Relaxed structures from a DFT study of the aqueous equilibrium [Zn(C3H4N2)(H2O)5]²⁺ ⇌ [Zn(C3H4N2)(OH)(H2O)3]⁺ + H2O + H⁺; ligand, in any protonation state: imidazole

They can include metastable forms and fragments. Learned potentials proposed many of the starting structures.

A dissolved species (3 C, 14 H, 2 N, 5 O and 1 Zn atoms, charge +2, singlet), relaxed in B3LYP-D4 in a continuum of water:
25
pbc="F F F"
Zn -0.269 -0.33 0.698
C 1.605 1.46 -2.65
C 1.501 1.19 -1.309
N 0.394 0.389 -1.098
C -0.16 0.177 -2.287
N 0.547 0.808 -3.243
H 2.322 2.043 -3.222
H 2.138 1.514 -0.49
H -1.051 -0.416 -2.483
O -1.054 -1.083 2.559
O -0.107 1.596 1.673
O -0.432 -2.373 0.012
O -2.344 0.026 0.181
O 1.7 -0.836 1.437
H -1.788 -0.565 2.927
H -2.538 0.956 -0.022
H -0.035 1.551 2.64
H -0.699 -2.473 -0.917
H 1.894 -0.511 2.331
H -1.065 -2.908 0.518
H 0.329 0.801 -4.239
H 0.642 2.145 1.386
H 1.868 -1.792 1.47
H -2.997 -0.229 0.852
H -0.397 -1.14 3.272

A dissolved species (3 C, 12 H, 2 N, 4 O and 1 Zn atoms, charge +2, singlet), relaxed in B3LYP-D4 in a continuum of water:
22
pbc="F F F"
Zn -0.553 -0.678 -0.488
C 2.11 1.615 1.779
C 1.631 0.421 1.306
N 0.542 0.674 0.488
C 0.367 1.994 0.468
N 1.298 2.586 1.236
H 2.938 1.855 2.44
H 1.984 -0.589 1.495
H -0.403 2.531 -0.081
O 1.02 -2.128 -0.649
O -0.763 -0.744 -2.537
O -2.346 0.495 -0.522
O -1.608 -2.184 0.445
H -1.084 0.068 -2.965
H 1.863 -1.782 -0.985
H -2.372 -1.902 0.974
H -3.123 0.063 -0.915
H 0.029 -1.014 -3.032
H 1.383 3.591 1.385
H -2.642 0.821 0.343
H 0.824 -2.906 -1.195
H -1.096 -2.788 1.009

A dissolved species (3 C, 10 H, 2 N, 3 O and 1 Zn atoms, charge +2, singlet), relaxed in B3LYP-D4 in a continuum of water:
19
pbc="F F F"
Zn 0.962 -0.076 -0.527
C -2.887 0.727 0.781
C -1.815 0.949 -0.043
N -0.808 0.061 0.3
C -1.262 -0.682 1.31
N -2.511 -0.301 1.619
H -3.863 1.199 0.845
H -1.694 1.673 -0.845
H -0.719 -1.476 1.817
O 2.204 -1.194 0.618
O 1.09 -0.932 -2.351
O 1.787 1.717 -0.955
H 3.103 -1.339 0.277
H 1.786 2.377 -0.24
H 0.737 -1.834 -2.43
H 2.689 1.713 -1.318
H -3.083 -0.712 2.356
H 1.973 -0.952 -2.76
H 2.309 -0.918 1.545

A dissolved species (3 C, 14 H, 2 N, 5 O and 1 Zn atoms, charge +2, singlet), relaxed in B3LYP-D4 in a continuum of water:
25
pbc="F F F"
Zn -0.205 -0.204 0.749
C 0.521 1.168 -3.195
C -0.299 0.899 -2.128
N 0.465 0.394 -1.092
C 1.721 0.357 -1.522
N 1.789 0.818 -2.786
H 0.321 1.569 -4.185
H -1.373 1.034 -2.035
H 2.582 0.01 -0.955
O -0.886 -0.831 2.704
O 0.083 1.737 1.639
O -0.508 -2.241 0.082
O -2.277 0.276 0.362
O 1.757 -0.759 1.461
H -1.81 -1.127 2.731
H -2.705 0.803 1.056
H -0.447 1.909 2.435
H -0.758 -2.326 -0.853
H 2.007 -0.333 2.297
H -1.17 -2.754 0.573
H 2.64 0.889 -3.342
H -0.098 2.481 1.043
H 1.869 -1.711 1.616
H -2.846 -0.503 0.247
H -0.371 -1.554 3.097

A dissolved species (3 C, 12 H, 2 N, 4 O and 1 Zn atoms, charge +2, singlet), relaxed in B3LYP-D4 in a continuum of water:
22
pbc="F F F"
Zn -0.376 -0.469 -0.785
C 0.717 1.957 2.476
C -0.174 1.472 1.555
N 0.467 0.53 0.768
C 1.721 0.45 1.204
N 1.902 1.297 2.233
H 0.618 2.697 3.266
H -1.219 1.729 1.404
H 2.5 -0.194 0.802
O -1.194 -1.426 -2.504
O 1.064 -1.968 -0.882
O -0.431 1.231 -2.001
O -2.185 -0.832 0.177
H -1.421 -2.363 -2.382
H -0.37 1.106 -2.962
H 1.415 -2.305 -0.041
H -2.71 -1.577 -0.159
H 2.775 1.425 2.742
H -2.16 -0.933 1.143
H 0.202 1.934 -1.78
H 0.858 -2.75 -1.419
H -1.999 -1.011 -2.856

A dissolved species (3 C, 12 H, 2 N, 4 O and 1 Zn atoms, charge +2, singlet), relaxed in B3LYP-D4 in a continuum of water:
22
pbc="F F F"
Zn -0.789 0.462 0.038
C 3.159 -0.883 -0.278
C 2.219 0.096 -0.096
N 0.961 -0.478 -0.172
C 1.138 -1.778 -0.395
N 2.452 -2.052 -0.463
H 4.245 -0.855 -0.294
H 2.354 1.16 0.081
H 0.354 -2.524 -0.505
O -1.91 -0.813 -1.273
O -2.038 -0.12 1.579
O -0.013 2.01 1.302
O -1.357 1.994 -1.216
H -1.464 2.876 -0.824
H -2.909 -0.463 1.319
H -0.666 2.649 1.631
H -1.844 -1.764 -1.085
H 2.853 -2.975 -0.624
H -2.139 1.85 -1.775
H -2.862 -0.626 -1.317
H -2.203 0.54 2.273
H 0.458 1.693 2.091

A dissolved species with 12 outer waters (3 C, 38 H, 2 N, 17 O and 1 Zn atoms, charge +2, singlet), relaxed in B3LYP-D4 in a continuum of water:
61
pbc="F F F"
Zn -0.027 0.019 -0.552
C 1.728 1.871 -3.969
C 1.778 1.308 -2.718
N 0.51 0.889 -2.362
C -0.291 1.188 -3.376
N 0.411 1.78 -4.363
H 2.494 2.312 -4.601
H 2.63 1.179 -2.057
H -1.359 0.997 -3.429
O -0.691 -0.793 1.348
O 0.316 1.922 0.542
O -0.24 -1.901 -1.444
O -2.107 0.619 -0.865
O 1.984 -0.571 -0.06
H -1.525 -0.372 1.666
H -2.135 1.604 -1.023
H 1.109 1.827 1.123
H -0.78 -1.993 -2.271
H 2.381 0.064 0.571
H -0.511 -2.616 -0.831
H 0.026 2.104 -5.249
H 0.511 2.657 -0.085
H 2.019 -1.443 0.409
H -2.614 0.497 -0.031
H -0.031 -0.741 2.087
O 0.544 3.971 -1.292
H 1.12 3.746 -2.042
H 0.812 4.862 -1.019
O 1.295 -0.917 3.192
H 1.664 -1.705 2.73
H 1.12 -1.184 4.126
O 1.986 -2.878 1.397
H 1.132 -3.324 1.212
H 2.694 -3.561 1.322
O 3.98 -4.776 1.219
H 4.531 -4.673 0.426
H 4.607 -4.718 1.958
O -1.653 -2.057 -3.745
H -2.445 -1.502 -3.529
H -2 -2.942 -3.928
O -3.028 0.523 1.737
H -2.787 1.467 1.909
H -3.843 0.337 2.227
O -2.197 3.313 -1.109
H -1.278 3.593 -1.307
H -2.269 3.436 -0.141
O 2.457 1.212 2.042
H 2.124 0.505 2.651
H 3.16 1.688 2.508
O 0.836 -1.627 5.817
H 0.483 -0.891 6.343
H 0.176 -2.332 5.915
O -0.67 -3.459 0.792
H -0.869 -2.558 1.144
H -1.364 -4.047 1.123
O -1.928 2.992 1.709
H -1.752 3.602 2.44
H -1.049 2.636 1.427
O -3.623 -0.356 -2.953
H -3.131 -0.012 -2.168
H -4.422 -0.769 -2.593

A dissolved species with 12 outer waters (3 C, 36 H, 2 N, 16 O and 1 Zn atoms, charge +2, singlet), relaxed in B3LYP-D4 in a continuum of water:
58
pbc="F F F"
Zn 0.452 -0.842 0.504
C 3.787 1.194 2.106
C 3.099 0.051 1.785
N 1.893 0.402 1.208
C 1.851 1.731 1.18
N 2.978 2.237 1.714
H 4.755 1.354 2.573
H 3.385 -0.987 1.928
H 1.042 2.34 0.789
O 1.829 -2.499 0.311
O 0.271 -0.963 -1.547
O -1.018 0.694 0.561
O -0.666 -1.938 1.792
H -0.126 -0.21 -2.056
H 2.416 -2.248 -0.439
H -1.616 -1.689 1.911
H -1.9 0.41 0.198
H 1.171 -1.117 -1.921
H 3.19 3.229 1.808
H -1.213 0.933 1.504
H 1.39 -3.325 0.002
H -0.61 -2.931 1.823
O 2.922 -1.457 -1.998
H 3.358 -1.92 -2.729
H 3.453 -0.638 -1.827
O -0.486 -4.614 1.895
H -0.154 -4.834 0.995
H -1.352 -5.046 1.961
O -1.127 2.896 -1.071
H -0.434 3.584 -0.932
H -0.961 2.199 -0.393
O -3.511 0.117 -0.309
H -3.429 -0.254 -1.222
H -3.766 1.064 -0.434
O -3.106 -0.663 -2.905
H -2.32 -0.081 -3.03
H -2.769 -1.565 -3.01
O -3.236 -1.086 2.122
H -3.506 -0.725 1.243
H -3.955 -1.663 2.419
O -0.903 1.008 -2.982
H -0.96 1.807 -2.394
H -0.458 1.293 -3.795
O 0.63 -4.822 -0.613
H 1.223 -5.555 -0.844
H 0.044 -4.715 -1.379
O -1.755 1.025 3.147
H -2.266 1.821 3.356
H -2.424 0.319 3
O -3.873 2.818 -0.768
H -2.911 3.015 -0.858
H -4.172 3.35 -0.014
O 0.846 4.801 -0.695
H 1.727 4.393 -0.715
H 0.793 5.213 0.182
O 4.285 0.823 -1.361
H 4.54 0.704 -0.431
H 3.651 1.558 -1.341

A dissolved species (3 C, 11 H, 2 N, 4 O and 1 Zn atoms, charge +1, singlet), relaxed in B3LYP-D4 in a continuum of water:
21
pbc="F F F"
Zn 0.687 0.06 -0.967
C -1.424 0.362 2.654
C -0.506 -0.229 1.824
N -0.467 0.472 0.632
C -1.344 1.466 0.737
N -1.936 1.427 1.945
H -1.753 0.124 3.662
H 0.12 -1.1 1.999
H -1.566 2.209 -0.025
O -1.105 0.061 -2.3
O 2.471 -0.275 0.352
O 1.634 1.119 -2.247
O 0.656 -2.046 -1.17
H -2.646 2.08 2.274
H -0.911 -0.17 -3.222
H -1.818 -0.543 -2.034
H 3.258 -0.575 -0.131
H 2.349 -0.926 1.062
H 2.524 1.32 -1.927
H 0.25 -2.366 -1.993
H 1.528 -2.472 -1.126

A dissolved species (3 C, 9 H, 2 N, 3 O and 1 Zn atoms, charge +1, singlet), relaxed in B3LYP-D4 in a continuum of water:
18
pbc="F F F"
Zn 0.965 0.942 -0.269
C -2.475 -1.27 -1.109
C -1.497 -0.371 -1.447
N -0.639 -0.226 -0.37
C -1.089 -1.021 0.599
N -2.194 -1.662 0.182
H -3.328 -1.657 -1.66
H -1.35 0.175 -2.375
H -0.645 -1.146 1.584
O 1.416 2.234 -1.568
O 2.527 -0.407 0.065
O 0.8 1.744 1.654
H 1.579 2.23 1.974
H 2.411 -0.993 0.832
H 2.256 2.663 -1.351
H -2.732 -2.328 0.735
H 0.588 1.101 2.351
H 3.407 -0.008 0.173

A dissolved species (3 C, 11 H, 2 N, 4 O and 1 Zn atoms, charge +1, singlet), relaxed in B3LYP-D4 in a continuum of water:
21
pbc="F F F"
Zn 0.01 -0.002 1.177
C -0.679 -0.293 -1.781
C -0.437 0.307 -2.99
N 0.383 1.381 -2.717
C 0.62 1.416 -1.393
N -0.012 0.411 -0.794
H -1.276 -1.172 -1.556
H -0.765 0.071 -3.999
H 1.241 2.164 -0.906
O 2.222 0.266 1.245
O -0.172 1.061 2.757
O -2.127 -0.717 1.088
O 0.404 -2.071 1.363
H 0.752 2.042 -3.399
H 2.714 -0.282 0.613
H 2.618 0.074 2.11
H -1.103 1.127 3.011
H -2.706 -0.127 0.579
H -2.528 -0.758 1.971
H 1.171 -2.297 1.914
H -0.333 -2.601 1.708

A dissolved species (3 C, 9 H, 2 N, 3 O and 1 Zn atoms, charge +1, singlet), relaxed in B3LYP-D4 in a continuum of water:
18
pbc="F F F"
Zn 0.187 -1.224 0.572
C 0.019 2.928 0.183
C 0.645 1.764 0.547
N -0.194 0.702 0.258
C -1.305 1.213 -0.269
N -1.204 2.552 -0.327
H 0.329 3.968 0.239
H 1.627 1.616 0.989
H -2.172 0.651 -0.608
O 2.043 -1.455 -0.358
O 0.147 -2.109 2.239
O -1.079 -2.136 -0.816
H -1.92 3.179 -0.692
H 2.431 -2.345 -0.302
H 2.069 -1.216 -1.299
H 0.403 -3.037 2.144
H -1.141 -3.104 -0.751
H -0.884 -1.948 -1.749

A dissolved species (3 C, 11 H, 2 N, 4 O and 1 Zn atoms, charge +1, singlet), relaxed in B3LYP-D4 in a continuum of water:
21
pbc="F F F"
Zn 0.293 0.062 0.615
C -1.499 0.042 -3.117
C -1.008 0.712 -2.014
N -0.525 -0.239 -1.138
C -0.748 -1.43 -1.75
N -1.332 -1.314 -2.942
H -1.958 0.457 -4.016
H -0.962 1.777 -1.791
H -0.471 -2.381 -1.292
O -0.528 -0.682 2.369
O -0.709 1.936 1.044
O 1.508 -1.738 0.642
O 2.043 1.14 0.885
H -0.616 2.269 1.951
H 1.991 -1.901 -0.185
H -0.064 -1.426 2.787
H 2.785 0.65 1.277
H 1.98 1.973 1.381
H -1.665 1.911 0.877
H -0.69 -0.035 3.075
H 2.178 -1.783 1.344

A dissolved species (3 C, 9 H, 2 N, 3 O and 1 Zn atoms, charge +1, singlet), relaxed in B3LYP-D4 in a continuum of water:
18
pbc="F F F"
Zn 0.32 -0.21 0.788
C -1.081 0.826 -2.933
C -0.518 1.165 -1.72
N -0.383 -0.004 -0.995
C -0.868 -0.985 -1.802
N -1.299 -0.535 -2.976
H -1.339 1.479 -3.768
H -0.208 2.129 -1.321
H -0.893 -2.032 -1.493
O 2.307 0.067 1.139
O -0.525 0.965 2.224
O 0.13 -2.084 1.551
H 2.84 0.334 0.37
H 2.531 0.694 1.848
H -0.66 1.898 1.982
H -0.089 0.976 3.093
H -0.772 -2.446 1.577
H 0.505 -2.236 2.435

A dissolved species (3 C, 13 H, 2 N, 5 O and 1 Zn atoms, charge +1, singlet), relaxed in B3LYP-D4 in a continuum of water:
24
pbc="F F F"
Zn 0.251 0.532 -0.315
C -1.618 -2.649 1.664
C -0.497 -2.041 1.128
N -0.897 -0.838 0.587
C -2.229 -0.775 0.82
N -2.714 -1.84 1.466
H -1.694 -3.61 2.173
H 0.54 -2.374 1.091
H -2.837 0.074 0.502
O 1.511 2.01 -1.261
O -1.155 1.006 -1.918
O 1.91 0.418 1.124
O 1.218 -0.904 -1.658
O -0.582 2.234 0.755
H 2.435 2.019 -0.961
H 1.557 1.922 -2.227
H -1.185 1.944 -2.167
H -0.966 0.532 -2.744
H 2.745 0.1 0.744
H 1.717 -0.198 1.85
H 1.181 -1.818 -1.335
H 2.157 -0.733 -1.836
H -0.886 2.012 1.65
H 0.034 2.975 0.869

A dissolved species with 12 outer waters (3 C, 35 H, 2 N, 16 O and 1 Zn atoms, charge +1, singlet), relaxed in B3LYP-D4 in a continuum of water:
57
pbc="F F F"
Zn -0.949 -0.046 -0.034
C -1.956 -0.349 -2.908
C -1.765 0.191 -4.156
N -0.941 1.279 -3.977
C -0.649 1.375 -2.668
N -1.249 0.402 -1.987
H -2.541 -1.216 -2.613
H -2.135 -0.101 -5.135
H 0 2.141 -2.25
O 1.115 0.512 -0.249
O -1.052 0.844 1.703
O -3.216 -0.522 0.07
O -0.527 -2.065 0.135
H -0.532 1.887 -4.711
H 1.517 0.309 -1.125
H 1.78 0.195 0.411
H -1.969 1.013 1.963
H -3.75 -0.13 -0.637
H -3.594 -0.181 0.923
H 0.181 -2.246 0.804
H -1.323 -2.56 0.461
O -2.866 -3.127 1.019
H -3.25 -2.345 0.571
H -2.849 -2.856 1.966
O 2.789 1.541 3.33
H 1.978 2.013 3.002
H 2.55 1.205 4.207
O -3.955 0.239 2.552
H -3.651 -0.572 3.026
H -4.894 0.336 2.769
O -2.768 -2.02 3.576
H -3 -2.453 4.411
H -1.858 -1.643 3.699
O -0.338 -0.831 3.556
H -0.019 -0.336 4.326
H -0.582 -0.139 2.847
O 2.503 -0.003 -2.576
H 3.307 -0.246 -2.045
H 2.254 -0.803 -3.063
O 1.295 -2.398 2.137
H 0.738 -1.892 2.789
H 1.457 -3.27 2.529
O 3.045 -0.414 1.446
H 2.547 -1.203 1.763
H 3.009 0.252 2.179
O 0.595 2.907 -5.69
H 0.749 2.55 -6.578
H 1.412 2.685 -5.177
O 0.621 2.786 2.276
H 0.175 3.388 2.89
H -0.06 2.074 2.057
O 2.715 2.312 -4.059
H 3.599 2.319 -4.454
H 2.661 1.46 -3.561
O 4.547 -0.461 -0.853
H 5.026 -1.302 -0.904
H 4.072 -0.483 0.013

A dissolved species with 12 outer waters (3 C, 33 H, 2 N, 15 O and 1 Zn atoms, charge +1, singlet), relaxed in B3LYP-D4 in a continuum of water:
54
pbc="F F F"
Zn 0.849 0.02 -0.104
C 1.368 4.075 -0.977
C 1.81 2.875 -0.481
N 0.81 1.933 -0.649
C -0.214 2.549 -1.234
N 0.093 3.841 -1.443
H 1.838 5.052 -1.038
H 2.761 2.625 -0.022
H -1.164 2.097 -1.507
O 2.283 -1.109 -0.997
O 0.94 -0.337 1.797
O -0.792 -0.79 -0.968
H -0.522 4.528 -1.876
H 2.148 -2.031 -0.646
H 3.211 -0.828 -0.754
H 1.327 -1.208 1.965
H -0.94 -1.745 -0.713
H -0.897 -0.679 -1.956
O -2.246 2.164 1.766
H -1.48 2.649 1.422
H -1.863 1.446 2.329
O -1.171 -3.159 0.129
H -1.79 -2.763 0.794
H -1.683 -3.85 -0.354
O 2.336 1.626 2.883
H 2.441 1.433 3.826
H 1.816 0.852 2.508
O -3.155 0.402 -0.169
H -2.892 1.1 0.479
H -2.299 -0.011 -0.427
O -1.27 -0.006 3.115
H -1.08 0.019 4.065
H -0.383 -0.162 2.648
O 4.676 1.67 1.516
H 5.398 1.564 2.153
H 3.843 1.652 2.059
O -2.899 -1.779 1.772
H -3.213 -1.13 1.112
H -2.335 -1.228 2.366
O 4.737 -0.294 -0.358
H 5.179 0.093 -1.129
H 4.718 0.429 0.322
O -2.529 -5.129 -1.248
H -3.487 -5.1 -1.095
H -2.435 -5.026 -2.209
O -1.228 -0.185 -3.511
H -2.044 0.354 -3.347
H -1.509 -0.904 -4.097
O 1.584 -3.459 0.121
H 0.6 -3.404 0.172
H 1.769 -4.285 -0.351
O -3.369 1.352 -2.746
H -3.411 1.067 -1.799
H -4.237 1.134 -3.118

A dissolved species with 12 outer waters (3 C, 37 H, 2 N, 17 O and 1 Zn atoms, charge +1, singlet), relaxed in B3LYP-D4 in a continuum of water:
60
pbc="F F F"
Zn -0.166 0.278 -0.458
C -2.37 -2.547 1.738
C -1.304 -2.232 0.913
N -1.5 -0.95 0.448
C -2.663 -0.553 0.994
N -3.232 -1.473 1.785
H -2.562 -3.468 2.289
H -0.433 -2.82 0.632
H -3.083 0.439 0.828
O 1.23 1.672 -1.443
O -1.62 0.897 -1.991
O 1.446 -0.154 0.929
O 0.591 -1.141 -1.926
O -0.748 1.976 0.825
H 2.177 1.392 -1.371
H 1.036 1.637 -2.403
H -2.095 1.722 -1.718
H -1.17 1.074 -2.841
H 2.028 -0.844 0.534
H 1.085 -0.508 1.786
H -0.004 -1.925 -2.058
H 1.468 -1.476 -1.617
H -0.963 1.741 1.761
H -0.053 2.672 0.853
O 3.254 1.897 1.423
H 2.594 1.167 1.373
H 2.728 2.687 1.181
O 0.324 -0.922 3.27
H -0.292 -1.597 2.932
H -0.247 -0.127 3.401
O -3.695 0.026 4.035
H -4.503 0.552 3.932
H -3.682 -0.593 3.248
O 2.998 -1.62 -0.767
H 3.519 -0.813 -0.972
H 3.62 -2.385 -0.761
O 3.863 0.982 -1.08
H 3.863 1.383 -0.174
H 4.547 1.445 -1.586
O -3.269 -1.298 -2.399
H -3.787 -1.414 -1.587
H -2.729 -0.49 -2.23
O 0.365 0.764 -3.916
H 0.648 0.664 -4.837
H 0.556 -0.086 -3.46
O 1.339 3.71 0.382
H 1.245 4.649 0.163
H 1.336 3.221 -0.472
O -1.337 1.282 3.425
H -1.133 1.943 4.104
H -2.228 0.913 3.664
O -1.208 -3.115 -2.391
H -2.003 -2.523 -2.393
H -1.306 -3.649 -1.588
O -2.789 2.972 -0.723
H -2.107 2.75 -0.045
H -2.585 3.876 -1.005
O 4.64 -3.835 -0.727
H 4.875 -4.142 -1.617
H 5.494 -3.684 -0.29

A dissolved species with 12 outer waters (3 C, 37 H, 2 N, 17 O and 1 Zn atoms, charge +1, singlet), relaxed in B3LYP-D4 in a continuum of water:
60
pbc="F F F"
Zn 0.264 0.519 0.082
C -1.066 -0.75 -2.471
C -1.54 -1.969 -2.894
N -1.468 -2.8 -1.801
C -0.97 -2.094 -0.77
N -0.715 -0.843 -1.138
H -0.958 0.17 -3.037
H -1.909 -2.306 -3.859
H -0.798 -2.508 0.219
O -1.654 1.54 0.597
O 1.373 1.812 1.149
O 0.005 -0.818 1.809
O 0.516 1.876 -1.73
O 2.142 -0.628 -0.513
H -1.69 -3.81 -1.747
H -2.371 1.254 -0.015
H -1.574 2.517 0.463
H 1.012 1.959 2.044
H 0.861 -1.047 2.248
H -0.559 -0.385 2.483
H 0.94 2.694 -1.389
H -0.365 2.18 -2.068
H 2.888 -0.24 -0.002
H 2.299 -0.413 -1.465
O -1.341 4.197 -0.01
H -1.701 4.933 0.506
H -0.357 4.312 -0.021
O -1.931 2.901 -2.43
H -1.862 3.504 -1.659
H -2.572 2.219 -2.137
O 0.45 2.29 3.876
H 0.22 3.224 3.99
H -0.413 1.829 3.76
O 2.228 -3.198 0.399
H 3.032 -3.608 0.048
H 2.158 -2.321 -0.057
O 1.338 3.983 -0.174
H 1.433 3.164 0.445
H 2.113 4.548 -0.043
O -1.617 -5.558 -1.213
H -2.418 -5.884 -0.776
H -0.958 -5.436 -0.486
O 0.277 -5.127 0.743
H 0.925 -4.399 0.586
H -0.122 -4.924 1.602
O -3.565 0.88 -1.294
H -4.52 0.965 -1.147
H -3.442 0.016 -1.721
O 2.471 -1.604 2.743
H 2.505 -2.279 2.031
H 3.002 -0.856 2.389
O 3.604 0.571 1.449
H 4.375 1.154 1.5
H 2.773 1.163 1.382
O 2.242 0.26 -3.1
H 1.569 0.903 -2.769
H 1.75 -0.34 -3.682
O -1.76 0.815 3.196
H -1.926 1.132 2.273
H -2.625 0.658 3.603
